Relaxed structures from a DFT study of W on S's site in free-standing monolayer WS2 (2H) under 2% biaxial compression

They can include metastable forms and reference structures, such as a clean host or a free molecule. Learned potentials proposed many of the starting structures, and made any amorphous part.

A slab (S71W37, charge -1, net moment 3 μB), relaxed in r2SCAN+rVV10:
108
Lattice="18.6395 0 0 -9.3197 16.1423 0 0 0 19" pbc="T T F"
S 0 1.793 7.694
S 3.143 1.779 7.761
S 6.226 1.794 7.847
S 12.413 1.794 7.848
S 15.497 1.78 7.763
S -1.561 4.521 7.762
S 1.56 4.522 7.761
S 4.669 4.489 7.836
S 13.97 4.489 7.837
S -3.114 7.184 7.847
S 0 7.205 7.823
S 3.114 7.184 7.847
S -6.208 12.542 7.847
S 6.208 12.543 7.847
S 9.32 12.543 7.837
S -7.738 15.22 7.763
S -4.633 15.229 7.823
S 4.633 15.229 7.824
S 7.737 15.22 7.763
S 9.32 1.794 7.869
S 7.77 4.484 7.87
S 10.869 4.484 7.87
S 6.216 7.177 7.87
S 9.32 7.173 7.879
S 12.423 7.176 7.87
S -4.661 9.863 7.869
S -1.555 9.873 7.86
S 1.555 9.873 7.86
S 4.661 9.864 7.869
S 7.765 9.86 7.87
S 10.874 9.86 7.87
S -3.1 12.549 7.86
S 3.1 12.549 7.86
S 0 12.554 7.866
S -1.545 15.241 7.86
S 1.545 15.242 7.86
W 0.001 0.023 9.297
W -1.532 2.678 9.297
W 1.533 2.678 9.293
W 3.103 0.001 9.364
W 6.211 -0.001 9.429
W 12.428 -0.001 9.43
W 15.536 0.001 9.366
W 4.645 2.684 9.403
W 7.762 2.687 9.45
W 13.994 2.684 9.404
W -3.095 5.371 9.404
W -0.001 5.377 9.365
W 3.094 5.37 9.403
W 6.208 5.377 9.445
W 12.431 5.377 9.445
W -4.656 8.068 9.45
W -1.552 8.069 9.429
W 1.552 8.069 9.429
W 4.656 8.068 9.45
W -6.213 10.765 9.45
W -3.106 10.761 9.45
W 0 10.761 9.448
W 9.32 10.766 9.445
W -7.769 13.466 9.403
W -4.661 13.452 9.429
W -1.554 13.451 9.448
W 1.553 13.451 9.449
W 4.661 13.453 9.43
W 7.769 13.466 9.403
W 10.877 2.687 9.45
W 9.319 5.378 9.46
W 7.765 8.071 9.46
W 10.874 8.071 9.46
W 3.106 10.761 9.45
W 6.213 10.765 9.45
W 0 16.141 9.45
S 3 1.787 10.946
S 15.638 1.788 10.948
S -1.496 4.396 10.947
S 1.495 4.395 10.946
S -7.814 15.338 10.947
S 7.815 15.338 10.947
S 6.179 1.792 11.013
S 9.319 1.792 11.036
S 12.459 1.792 11.014
S 4.63 4.466 11.002
S 7.756 4.479 11.037
S 10.883 4.479 11.037
S 14.009 4.466 11.003
S -3.089 7.145 11.014
S 0 7.141 10.992
S 3.089 7.145 11.013
S 6.204 7.167 11.037
S 9.32 7.173 11.045
S 12.435 7.167 11.037
S -4.659 9.864 11.035
S -1.552 9.854 11.029
S 1.552 9.854 11.029
S 4.659 9.865 11.036
S 7.768 9.875 11.037
S 10.872 9.875 11.037
S -6.229 12.583 11.013
S -3.115 12.561 11.029
S 0 12.554 11.035
S 3.115 12.561 11.029
S 6.229 12.583 11.014
S 9.32 12.588 11.002
S -1.563 15.249 11.029
S 1.563 15.249 11.029
S -4.688 15.261 10.992
S 4.688 15.261 10.993
W 0.006 1.795 11.306

A slab (S71W37, charge -1, net moment 1 μB), relaxed in r2SCAN+rVV10:
108
Lattice="18.6395 0 0 -9.3197 16.1423 0 0 0 19" pbc="T T F"
S 0 1.794 7.696
S 3.146 1.778 7.782
S 15.497 1.78 7.784
S -1.562 4.523 7.783
S 1.562 4.524 7.782
S 0 7.21 7.846
S -7.737 15.219 7.784
S -4.628 15.227 7.845
S 4.628 15.226 7.842
S 7.74 15.221 7.786
S 6.227 1.796 7.875
S 9.32 1.795 7.897
S 12.414 1.795 7.874
S 4.67 4.49 7.864
S 7.771 4.485 7.9
S 10.869 4.485 7.9
S 13.969 4.49 7.863
S -3.115 7.185 7.874
S 3.116 7.184 7.875
S 6.217 7.177 7.901
S 9.32 7.174 7.91
S 12.423 7.177 7.9
S -4.661 9.864 7.897
S -1.555 9.874 7.887
S 1.556 9.873 7.887
S 4.662 9.864 7.898
S 7.766 9.86 7.901
S 10.874 9.86 7.9
S -6.208 12.542 7.874
S -3.099 12.548 7.886
S 3.1 12.549 7.886
S 6.21 12.543 7.875
S 9.32 12.542 7.864
S 0 12.555 7.892
S -1.544 15.242 7.887
S 1.545 15.242 7.886
W 0.005 0.036 9.314
W -1.522 2.677 9.312
W 1.524 2.673 9.307
W 15.532 -0.001 9.387
W 4.644 2.684 9.429
W 13.997 2.684 9.427
W -3.094 5.37 9.428
W -0.001 5.379 9.385
W 3.094 5.369 9.43
W -7.769 13.468 9.429
W 7.77 13.47 9.428
W -6.214 16.14 9.386
W 6.211 -0.001 9.455
W 9.321 -0.001 9.477
W 12.43 -0.001 9.454
W 7.762 2.687 9.479
W 10.878 2.688 9.478
W 6.207 5.377 9.475
W 9.32 5.378 9.491
W 12.433 5.377 9.474
W -4.656 8.068 9.479
W -1.552 8.069 9.455
W 1.552 8.069 9.456
W 4.656 8.068 9.48
W 7.765 8.072 9.491
W 10.875 8.072 9.491
W -6.213 10.766 9.479
W -3.106 10.761 9.478
W 0 10.761 9.475
W 3.106 10.762 9.478
W 6.214 10.767 9.479
W 9.32 10.768 9.475
W -4.66 13.453 9.455
W -1.553 13.452 9.475
W 1.554 13.452 9.475
W 4.661 13.454 9.455
S 2.992 1.783 10.966
S 6.177 1.792 11.04
S 12.465 1.792 11.039
S 15.653 1.784 10.966
S -1.489 4.388 10.969
S 1.487 4.388 10.968
S 4.628 4.464 11.03
S 14.013 4.464 11.028
S -3.087 7.143 11.04
S 0 7.14 11.017
S 3.088 7.144 11.041
S -6.23 12.587 11.04
S 6.231 12.589 11.04
S 9.319 12.594 11.029
S -7.816 15.349 10.969
S -4.689 15.261 11.017
S 4.689 15.262 11.018
S 7.82 15.356 10.968
S 9.321 1.791 11.064
S 7.755 4.478 11.067
S 10.885 4.478 11.066
S 6.203 7.167 11.067
S 9.32 7.174 11.076
S 12.437 7.167 11.067
S -4.658 9.865 11.064
S -1.552 9.853 11.055
S 1.552 9.853 11.056
S 4.659 9.866 11.064
S 7.768 9.877 11.067
S 10.873 9.877 11.067
S -3.115 12.562 11.055
S 0 12.555 11.062
S 3.117 12.562 11.055
S -1.563 15.25 11.055
S 1.565 15.25 11.055
W 0.018 1.809 11.304

A slab (S71W37, charge -1, net moment 3 μB), relaxed in HSE06:
108
Lattice="18.5744 0 0 -9.2872 16.0859 0 0 0 19" pbc="T T F"
S 0 1.787 7.689
S 3.131 1.775 7.746
S 15.444 1.775 7.746
S -1.555 4.504 7.746
S 1.555 4.505 7.746
S -7.711 15.168 7.747
S 7.712 15.168 7.747
S 6.203 1.789 7.826
S 9.287 1.788 7.845
S 12.371 1.788 7.825
S 4.653 4.474 7.817
S 7.743 4.469 7.847
S 10.831 4.469 7.847
S 13.921 4.474 7.817
S -3.103 7.159 7.825
S 0 7.178 7.804
S 3.103 7.159 7.826
S 6.195 7.152 7.847
S 12.38 7.152 7.847
S -4.645 9.83 7.845
S -1.549 9.838 7.837
S 1.55 9.839 7.837
S 4.645 9.83 7.845
S 7.739 9.826 7.847
S 10.836 9.826 7.847
S -6.187 12.5 7.826
S -3.089 12.506 7.837
S 0 12.511 7.842
S 3.09 12.506 7.837
S 6.187 12.5 7.826
S 9.288 12.5 7.817
S -4.619 15.178 7.804
S -1.54 15.189 7.837
S 1.54 15.189 7.836
S 4.619 15.178 7.804
S 9.287 7.149 7.855
W 0.001 0.018 9.279
W 3.092 0.002 9.343
W 15.483 0.002 9.343
W -1.532 2.672 9.279
W 1.532 2.672 9.279
W 0 5.358 9.342
W 6.19 0 9.403
W 9.287 -0.001 9.422
W 12.384 0 9.403
W 4.631 2.677 9.38
W 7.736 2.679 9.422
W 10.839 2.679 9.422
W 13.943 2.676 9.38
W -3.086 5.353 9.38
W 3.086 5.353 9.38
W 6.187 5.359 9.418
W 9.287 5.36 9.432
W 12.388 5.359 9.418
W -4.64 8.041 9.422
W -1.547 8.042 9.403
W 1.547 8.042 9.403
W 4.64 8.041 9.422
W 7.738 8.044 9.432
W 10.837 8.043 9.432
W -6.191 10.728 9.422
W -3.095 10.724 9.422
W 0 10.724 9.42
W 3.095 10.724 9.422
W 6.192 10.728 9.422
W 9.287 10.729 9.418
W -7.742 13.418 9.38
W -4.644 13.406 9.403
W -1.548 13.405 9.42
W 1.548 13.405 9.42
W 4.644 13.406 9.403
W 7.742 13.418 9.38
S 3 1.782 10.92
S 15.574 1.782 10.92
S -1.496 4.388 10.92
S 1.496 4.388 10.92
S -7.782 15.277 10.92
S 7.783 15.277 10.92
S 6.161 1.787 10.983
S 9.287 1.786 11.002
S 12.413 1.786 10.982
S 4.617 4.453 10.973
S 7.73 4.464 11.004
S 10.844 4.464 11.004
S 13.957 4.453 10.973
S -3.08 7.123 10.983
S 0 7.118 10.961
S 3.08 7.124 10.983
S 6.183 7.143 11.004
S 9.287 7.149 11.012
S 12.391 7.143 11.004
S -4.642 9.831 11.003
S -1.546 9.82 10.996
S 1.547 9.82 10.996
S 4.643 9.831 11.003
S 7.741 9.84 11.004
S 10.834 9.84 11.004
S -6.206 12.537 10.983
S -3.103 12.517 10.996
S 0 12.511 11.001
S 3.104 12.517 10.996
S 6.206 12.537 10.983
S 9.287 12.541 10.973
S -4.671 15.208 10.961
S -1.557 15.196 10.996
S 1.557 15.196 10.996
S 4.671 15.208 10.961
W 0.001 1.79 11.311

A slab (S71W37, charge -2), relaxed in r2SCAN+rVV10:
108
Lattice="18.6395 0 0 -9.3197 16.1423 0 0 0 19" pbc="T T F"
S -0.06 1.704 7.618
S 1.556 4.759 7.559
S 3.233 1.677 7.831
S -1.591 4.485 7.795
S -0.023 7.27 7.84
S 7.685 15.186 7.801
S 12.42 1.793 7.936
S 15.519 1.79 7.862
S 4.69 4.447 7.91
S 13.957 4.484 7.914
S -3.128 7.196 7.914
S 3.13 7.218 7.892
S -1.571 9.899 7.947
S 1.549 9.903 7.925
S 4.663 9.873 7.948
S 6.202 12.534 7.937
S 3.093 12.557 7.948
S -7.692 15.223 7.935
S 4.623 15.231 7.906
S 6.229 1.779 7.98
S 9.329 1.788 7.969
S 7.771 4.476 7.965
S 10.868 4.485 7.967
S 6.216 7.174 7.958
S 9.322 7.176 7.983
S 12.418 7.182 7.97
S -4.671 9.882 7.986
S 7.773 9.865 7.976
S 10.879 9.871 7.99
S -6.221 12.559 8.002
S -3.12 12.565 7.999
S -0.013 12.57 7.971
S 9.349 12.552 7.961
S -4.644 15.234 7.995
S -1.557 15.246 7.991
S 1.539 15.245 7.96
W 1.546 2.823 8.946
W 0.004 5.41 9.329
W -1.458 2.64 9.356
W 3.049 5.369 9.402
W 6.212 16.136 9.442
W 9.28 16.123 9.355
W 12.43 0.001 9.523
W 4.635 2.647 9.538
W 10.89 2.687 9.546
W 14.008 2.685 9.487
W -3.091 5.366 9.452
W 6.198 5.37 9.526
W 12.437 5.374 9.537
W -4.654 8.067 9.544
W -1.553 8.076 9.493
W 1.546 8.083 9.467
W 4.647 8.074 9.526
W -0.002 10.763 9.536
W 3.103 10.763 9.531
W 6.204 10.764 9.544
W 1.554 13.454 9.547
W 4.656 13.454 9.516
W 7.756 13.465 9.495
W 3.163 0.002 9.61
W 9.329 0.002 9.562
W 7.782 2.687 9.554
W 9.317 5.376 9.558
W 7.76 8.069 9.557
W 10.875 8.073 9.569
W -6.218 10.767 9.585
W -3.106 10.76 9.566
W 9.32 10.77 9.562
W -7.772 13.483 9.567
W -4.665 13.459 9.591
W -1.552 13.453 9.575
W -3.101 16.139 9.585
W 1.006 1.728 10.932
S 1.45 4.288 10.853
S -1.466 4.407 10.947
S 15.675 1.794 11.007
S 0.011 7.114 11.02
S 7.78 15.309 11.022
S 6.223 1.814 11.14
S 9.342 1.798 11.143
S 12.48 1.796 11.107
S 4.58 4.49 11.057
S 7.744 4.486 11.132
S 10.89 4.48 11.131
S 14.037 4.467 11.079
S -3.072 7.128 11.081
S 3.059 7.118 11.051
S 6.183 7.159 11.118
S 9.313 7.169 11.144
S 12.443 7.159 11.134
S -4.652 9.848 11.149
S -1.54 9.835 11.121
S 1.552 9.836 11.102
S 4.646 9.858 11.123
S 7.753 9.871 11.137
S 0.013 12.544 11.138
S 3.117 12.556 11.119
S 6.216 12.58 11.107
S 9.289 12.585 11.124
S 1.577 15.249 11.132
S 4.693 15.264 11.08
S -7.846 15.364 11.133
S 10.862 9.868 11.159
S -3.102 12.545 11.162
S -6.237 12.572 11.171
S -4.633 15.224 11.192
S -1.536 15.249 11.161
S 3.347 1.67 11.441

A slab (S71W37, charge -2, net moment 2 μB), relaxed in r2SCAN+rVV10:
108
Lattice="18.6395 0 0 -9.3197 16.1423 0 0 0 19" pbc="T T F"
S -0.068 1.741 7.544
S 3.248 1.712 7.647
S 1.556 4.653 7.585
S -1.592 4.488 7.74
S 7.709 15.21 7.749
S 15.513 1.798 7.792
S 4.689 4.451 7.845
S 13.954 4.487 7.848
S -3.127 7.192 7.848
S -0.017 7.234 7.791
S 3.13 7.186 7.833
S -7.693 15.245 7.806
S 4.625 15.231 7.833
S 6.219 1.793 7.903
S 9.327 1.789 7.892
S 12.419 1.794 7.868
S 7.778 4.482 7.891
S 10.868 4.486 7.896
S 6.222 7.173 7.886
S 9.324 7.178 7.905
S 12.417 7.183 7.896
S -4.671 9.879 7.901
S -1.566 9.888 7.875
S 1.552 9.88 7.862
S 4.663 9.863 7.879
S 7.775 9.866 7.896
S 10.878 9.872 7.906
S 3.095 12.549 7.874
S 6.203 12.537 7.859
S -6.217 12.559 7.896
S -3.11 12.562 7.9
S -0.007 12.561 7.89
S 9.344 12.56 7.866
S -4.649 15.244 7.896
S -1.553 15.245 7.899
S 1.541 15.242 7.884
W 1.573 2.683 8.928
W -0.001 0.042 9.262
W -1.47 2.65 9.292
W 3.073 5.332 9.348
W -0.018 5.37 9.291
W 12.431 -0.001 9.449
W 15.531 0.004 9.369
W 3.131 0.101 9.45
W 14.005 2.688 9.421
W -3.099 5.367 9.392
W -1.555 8.067 9.425
W 1.55 8.058 9.408
W -7.767 13.496 9.442
W 4.658 13.453 9.44
W 7.769 13.471 9.41
W 6.215 -0.001 9.486
W 9.324 -0.001 9.481
W 4.585 2.643 9.453
W 7.782 2.692 9.477
W 10.885 2.686 9.474
W 6.212 5.371 9.457
W 9.32 5.381 9.485
W 12.433 5.379 9.467
W -4.657 8.071 9.469
W 4.653 8.062 9.455
W 7.765 8.073 9.482
W 10.874 8.077 9.491
W -6.217 10.776 9.492
W -3.107 10.765 9.48
W 0 10.758 9.462
W 3.105 10.757 9.459
W 6.21 10.764 9.466
W 9.322 10.782 9.477
W 1.554 13.449 9.47
W -4.666 13.456 9.479
W -1.552 13.453 9.485
S 1.448 4.255 10.807
S 15.667 1.794 10.945
S -1.485 4.393 10.905
S 7.809 15.331 10.92
W 0.963 1.763 11.044
S 6.201 1.81 11.043
S 12.474 1.793 11.034
S 4.6 4.471 10.998
S 14.025 4.469 11.014
S -3.079 7.134 11.014
S 0.005 7.103 10.958
S 3.071 7.098 10.984
S 6.193 7.161 11.049
S -1.545 9.839 11.041
S 1.553 9.828 11.029
S 4.652 9.854 11.046
S 3.118 12.553 11.043
S 6.228 12.586 11.024
S 9.311 12.613 11.028
S 4.695 15.262 11.005
S -7.829 15.433 11.038
S 9.333 1.793 11.066
S 7.752 4.484 11.06
S 10.887 4.481 11.061
S 9.317 7.176 11.073
S 12.44 7.168 11.061
S -4.657 9.862 11.066
S 7.763 9.88 11.059
S 10.867 9.881 11.072
S 0.008 12.544 11.058
S -6.242 12.597 11.061
S -3.111 12.559 11.069
S -1.551 15.249 11.072
S 1.572 15.246 11.053
S -4.681 15.261 11.05
S 3.322 1.701 11.456

A slab (S71W37, charge -2, net moment 4 μB), relaxed in r2SCAN+rVV10:
108
Lattice="18.6395 0 0 -9.3197 16.1423 0 0 0 19" pbc="T T F"
S -0.002 1.792 7.662
S 3.144 1.779 7.73
S 15.497 1.779 7.74
S -1.56 4.523 7.737
S 1.562 4.523 7.731
S -7.734 15.219 7.737
S 7.737 15.22 7.739
S 6.226 1.795 7.834
S 12.413 1.796 7.834
S 4.666 4.485 7.82
S 13.968 4.487 7.818
S -3.115 7.185 7.829
S 0 7.208 7.802
S 3.115 7.184 7.832
S -4.661 9.863 7.849
S -1.554 9.875 7.844
S 1.556 9.874 7.844
S -6.206 12.541 7.829
S -3.098 12.55 7.844
S 6.208 12.541 7.832
S 9.319 12.542 7.816
S 3.099 12.551 7.845
S -4.63 15.227 7.803
S -1.545 15.242 7.844
S 1.546 15.241 7.846
S 4.633 15.229 7.806
S 9.318 1.793 7.855
S 7.769 4.485 7.858
S 10.868 4.482 7.856
S 6.217 7.176 7.857
S 9.32 7.172 7.865
S 12.422 7.176 7.855
S 4.66 9.863 7.853
S 7.763 9.859 7.853
S 10.874 9.859 7.855
S 0.001 12.555 7.851
W 0.002 0.027 9.266
W 3.101 0.008 9.342
W 15.541 0.003 9.345
W -1.527 2.677 9.267
W 1.531 2.676 9.261
W 0.004 5.373 9.34
W 6.21 -0.001 9.413
W 12.43 -0.001 9.414
W 4.635 2.675 9.385
W 7.763 2.687 9.437
W 10.874 2.686 9.437
W 14 2.682 9.385
W -3.094 5.37 9.381
W 3.085 5.366 9.384
W 6.205 5.377 9.431
W 9.32 5.378 9.447
W 12.432 5.375 9.429
W -4.656 8.07 9.433
W -1.552 8.069 9.41
W 1.551 8.068 9.411
W 4.656 8.069 9.436
W 7.765 8.072 9.446
W 10.874 8.071 9.445
W -6.211 10.765 9.433
W -3.108 10.761 9.434
W 0.001 10.761 9.433
W 3.107 10.763 9.436
W 6.211 10.763 9.435
W 9.316 10.766 9.428
W -7.768 13.466 9.381
W -4.661 13.452 9.411
W -1.552 13.453 9.434
W 1.553 13.451 9.435
W 4.662 13.454 9.413
W 7.77 13.471 9.383
W -0.001 16.14 9.437
S 2.978 1.785 10.93
S 15.658 1.788 10.928
S -1.491 4.388 10.922
S 1.484 4.378 10.925
S -7.818 15.346 10.924
S 7.825 15.352 10.926
S 6.174 1.791 10.998
S 9.318 1.79 11.025
S 12.465 1.794 10.998
S 4.622 4.461 10.984
S 7.753 4.479 11.023
S 10.885 4.477 11.023
S 14.015 4.464 10.985
S -3.088 7.142 10.993
S -0.001 7.135 10.972
S 3.086 7.141 10.996
S 6.203 7.166 11.023
S 9.321 7.174 11.032
S 12.437 7.167 11.021
S -4.66 9.864 11.021
S -1.552 9.852 11.012
S 1.553 9.851 11.013
S 4.658 9.864 11.023
S 7.766 9.877 11.024
S 10.872 9.877 11.02
S -6.231 12.585 10.994
S -3.116 12.562 11.013
S 0.001 12.554 11.022
S 3.117 12.563 11.015
S 6.234 12.587 10.997
S 9.32 12.592 10.983
S 1.566 15.249 11.015
S -4.693 15.263 10.974
S -1.566 15.25 11.016
S 4.696 15.264 10.975
W 0.021 1.796 11.338

A slab (S71W37, charge -2), relaxed in r2SCAN+rVV10:
108
Lattice="18.6395 0 0 -9.3197 16.1423 0 0 0 19" pbc="T T F"
S 3.197 1.702 7.712
S 0.002 1.794 7.718
S 1.523 4.609 7.707
S -1.601 4.505 7.826
S 0 7.256 7.839
S -7.771 15.193 7.83
S -4.589 15.203 7.841
S 6.228 1.791 7.913
S 15.537 1.791 7.898
S 4.662 4.483 7.878
S 13.952 4.479 7.924
S -3.131 7.19 7.899
S 3.114 7.188 7.911
S -4.662 9.862 7.932
S -1.549 9.885 7.921
S 1.568 9.893 7.932
S -6.21 12.524 7.899
S -3.087 12.548 7.922
S 9.303 12.531 7.923
S 0.022 12.567 7.948
S -1.523 15.242 7.934
S 7.77 15.249 7.901
S 9.331 1.793 7.962
S 12.433 1.795 7.965
S 7.755 4.472 7.962
S 10.857 4.475 7.971
S 6.2 7.168 7.96
S 9.302 7.162 7.974
S 12.408 7.167 7.951
S 4.667 9.874 7.961
S 7.752 9.852 7.97
S 10.859 9.85 7.951
S 3.123 12.565 7.968
S 6.219 12.558 7.964
S 4.668 15.249 7.956
S 1.571 15.253 7.969
W 1.627 2.735 9.152
W 0.064 0.073 9.405
W -1.458 2.708 9.4
W 4.597 2.654 9.437
W 3.047 5.344 9.435
W -0.042 5.426 9.38
W -6.193 16.079 9.385
W 9.325 0.001 9.545
W 15.569 0.019 9.502
W 7.752 2.673 9.536
W 14.016 2.699 9.517
W -3.11 5.387 9.467
W 6.175 5.358 9.522
W 12.423 5.375 9.536
W -4.662 8.071 9.515
W -1.551 8.07 9.478
W 1.548 8.076 9.483
W 4.64 8.066 9.534
W 10.866 8.066 9.545
W -6.213 10.757 9.515
W -3.103 10.763 9.512
W 0.005 10.766 9.52
W 3.112 10.764 9.544
W 9.315 10.759 9.536
W 10.877 13.442 9.467
W -4.659 13.453 9.48
W -1.546 13.452 9.521
W 1.565 13.458 9.549
W 7.793 13.477 9.517
W -3.106 16.133 9.486
W 12.447 0.007 9.551
W 10.88 2.686 9.556
W 9.302 5.368 9.556
W 7.748 8.06 9.555
W 6.214 10.768 9.555
W 4.677 13.464 9.551
S 2.891 1.691 11.008
S -1.496 4.44 11.006
S 1.365 4.356 11
S -0.005 7.152 11.047
S -7.775 15.308 11.007
S 6.13 1.784 11.074
S 9.309 1.79 11.136
S 12.47 1.807 11.127
S 15.672 1.825 11.056
S 4.57 4.431 11.058
S 7.721 4.464 11.122
S 10.874 4.482 11.135
S 14.016 4.491 11.096
S 3.058 7.107 11.071
S 6.174 7.144 11.121
S -3.09 7.158 11.076
S 9.309 7.167 11.136
S 12.437 7.173 11.117
S -1.554 9.848 11.088
S 1.547 9.844 11.104
S -4.655 9.866 11.099
S 4.653 9.855 11.134
S 7.766 9.864 11.134
S 10.878 9.872 11.117
S -6.219 12.574 11.076
S -3.12 12.56 11.089
S -0.002 12.552 11.118
S 3.119 12.558 11.133
S 6.248 12.584 11.126
S 9.345 12.579 11.097
S -4.68 15.25 11.053
S -1.574 15.248 11.106
S 1.564 15.252 11.134
S 4.71 15.273 11.118
S 7.864 15.348 11.058
W 0.572 2.133 11.293

A slab (S71W37, charge -2, net moment 2 μB), relaxed in HSE06:
108
Lattice="18.5744 0 0 -9.2872 16.0859 0 0 0 19" pbc="T T F"
S 0 1.787 7.694
S 3.135 1.776 7.747
S 15.442 1.777 7.75
S -1.559 4.505 7.749
S 1.558 4.508 7.749
S 6.205 1.788 7.837
S 12.371 1.788 7.838
S 4.654 4.47 7.823
S 13.923 4.47 7.822
S -3.103 7.159 7.836
S 0 7.179 7.812
S 3.104 7.159 7.836
S -4.647 9.825 7.849
S -1.555 9.841 7.85
S 4.65 9.824 7.848
S -6.187 12.501 7.837
S -3.086 12.512 7.84
S 3.087 12.51 7.842
S 6.187 12.5 7.837
S 9.288 12.495 7.83
S -7.707 15.168 7.758
S -4.611 15.17 7.804
S -1.546 15.187 7.839
S 1.544 15.188 7.843
S 4.615 15.171 7.808
S 7.707 15.168 7.758
S 9.288 1.784 7.857
S 7.739 4.469 7.862
S 10.835 4.47 7.862
S 9.288 7.149 7.868
S 6.197 7.159 7.852
S 12.378 7.156 7.853
S 1.554 9.842 7.85
S 7.733 9.825 7.851
S 10.841 9.826 7.855
S 0.001 12.511 7.854
W 0 0.02 9.287
W -1.533 2.673 9.283
W 1.535 2.674 9.278
W -0.002 5.357 9.348
W 3.107 0.002 9.35
W 15.471 0.003 9.352
W 4.628 2.673 9.389
W 7.736 2.674 9.434
W 10.839 2.676 9.434
W 13.946 2.675 9.39
W -3.089 5.35 9.389
W 3.09 5.351 9.389
W 6.18 5.366 9.429
W 9.286 5.361 9.444
W 12.397 5.363 9.429
W -1.547 8.04 9.412
W 1.548 8.041 9.412
W 4.644 8.041 9.433
W 7.738 8.048 9.444
W 10.836 8.047 9.444
W 13.931 8.039 9.433
W -6.184 10.725 9.434
W -3.106 10.73 9.432
W -0.001 10.725 9.431
W 3.109 10.728 9.433
W 6.187 10.723 9.434
W 9.284 10.721 9.43
W -7.74 13.417 9.39
W -4.639 13.405 9.413
W -1.548 13.41 9.431
W 1.548 13.409 9.431
W 4.64 13.403 9.414
W 7.742 13.416 9.39
W -3.1 16.08 9.412
W -0.003 16.077 9.433
W 3.102 16.082 9.414
S 2.995 1.782 10.93
S 15.577 1.784 10.932
S -1.497 4.385 10.929
S 1.496 4.385 10.927
S -7.777 15.282 10.926
S 7.78 15.281 10.926
S 6.161 1.785 10.993
S 9.288 1.781 11.014
S 12.414 1.786 10.993
S 4.616 4.449 10.987
S 13.961 4.449 10.988
S 7.725 4.464 11.013
S 10.849 4.465 11.013
S -3.079 7.123 10.992
S 0 7.116 10.97
S 3.079 7.123 10.992
S 6.185 7.15 11.022
S 9.288 7.149 11.023
S 12.39 7.148 11.021
S -4.644 9.826 11.021
S -1.552 9.822 11.004
S 1.552 9.823 11.003
S 4.648 9.825 11.023
S 7.734 9.839 11.024
S 10.839 9.841 11.02
S -6.206 12.539 10.993
S -3.102 12.524 11.014
S 0 12.511 11.011
S 3.102 12.521 11.013
S 6.207 12.538 10.993
S 9.288 12.539 10.983
S -4.665 15.202 10.979
S -1.564 15.194 11.015
S 1.561 15.195 11.012
S 4.668 15.202 10.978
W 0.011 1.797 11.306

A slab (S71W37), relaxed in r2SCAN+rVV10:
108
Lattice="18.6395 0 0 -9.3197 16.1423 0 0 0 19" pbc="T T F"
S -0.014 1.865 6.716
S 3.132 1.811 6.93
S 1.573 4.501 6.915
S 6.134 12.519 6.908
S -7.734 15.218 6.893
S 7.8 15.233 6.858
S 6.239 1.798 7.05
S 15.544 1.773 6.985
S -1.591 4.485 6.951
S 4.689 4.486 7.015
S -0.021 7.198 6.993
S 3.108 7.175 6.999
S 6.233 7.165 7.041
S 4.642 9.843 7.002
S 7.793 9.846 7.026
S 1.531 9.873 7.017
S 9.361 12.525 6.967
S 3.077 12.562 7.012
S -4.648 15.255 7.031
S 4.703 15.269 7.021
S 9.346 1.799 7.092
S 12.45 1.797 7.079
S 7.797 4.478 7.077
S 10.891 4.475 7.103
S 13.974 4.468 7.071
S -3.132 7.177 7.056
S 9.343 7.161 7.087
S 12.424 7.166 7.101
S -4.679 9.866 7.087
S -1.579 9.878 7.052
S 10.865 9.857 7.086
S -6.212 12.551 7.054
S -3.116 12.564 7.069
S -0.016 12.569 7.054
S -1.539 15.257 7.071
S 1.572 15.263 7.065
W 0.042 0.133 8.327
W 1.481 2.662 8.416
W 7.736 13.413 8.435
W 3.048 0.043 8.533
W -1.46 2.643 8.451
W 0 5.356 8.522
W 6.206 0.012 8.636
W 4.639 2.693 8.591
W 14.042 2.664 8.637
W -3.089 5.359 8.618
W 3.098 5.366 8.565
W 6.216 5.376 8.63
W -1.558 8.066 8.617
W 1.546 8.063 8.584
W 4.652 8.061 8.6
W 7.769 8.071 8.64
W -0.008 10.763 8.624
W 3.099 10.759 8.591
W 6.206 10.755 8.562
W 9.293 10.794 8.624
W -7.79 13.498 8.58
W -4.683 13.473 8.637
W 1.557 13.456 8.629
W 4.67 13.452 8.562
W 3.16 16.138 8.638
W 6.374 16.106 8.567
W 9.338 0.001 8.664
W 7.771 2.688 8.662
W 10.905 2.681 8.682
W 9.332 5.375 8.68
W 12.447 5.368 8.682
W -4.659 8.069 8.671
W 10.873 8.074 8.682
W -3.119 10.771 8.655
W 12.407 10.782 8.665
W -1.56 13.461 8.65
S 15.745 1.73 10.138
S 2.964 1.818 10.099
S -1.473 4.375 10.11
S 1.501 4.388 10.08
S 6.226 12.573 10.109
S 6.169 1.804 10.216
S 12.502 1.768 10.24
S 14.04 4.448 10.234
S 4.624 4.477 10.181
S 7.752 4.483 10.244
S -3.076 7.145 10.221
S 0.009 7.123 10.155
S 3.087 7.146 10.167
S 6.193 7.177 10.207
S 1.559 9.849 10.183
S -4.67 9.878 10.247
S -1.548 9.854 10.215
S 4.659 9.869 10.168
S 7.734 9.89 10.194
S 10.836 9.904 10.24
S -6.258 12.612 10.212
S -3.128 12.577 10.231
S 0.006 12.553 10.218
S 3.134 12.555 10.176
S 9.277 12.703 10.229
S 1.6 15.238 10.227
S 4.798 15.237 10.161
S -4.735 15.299 10.178
S -1.563 15.255 10.234
S -7.901 15.354 10.173
S 9.331 1.788 10.254
S 10.893 4.473 10.269
S 9.307 7.182 10.254
S 12.437 7.171 10.265
W 8.398 15.002 10.422
S 7.53 15.61 12.284
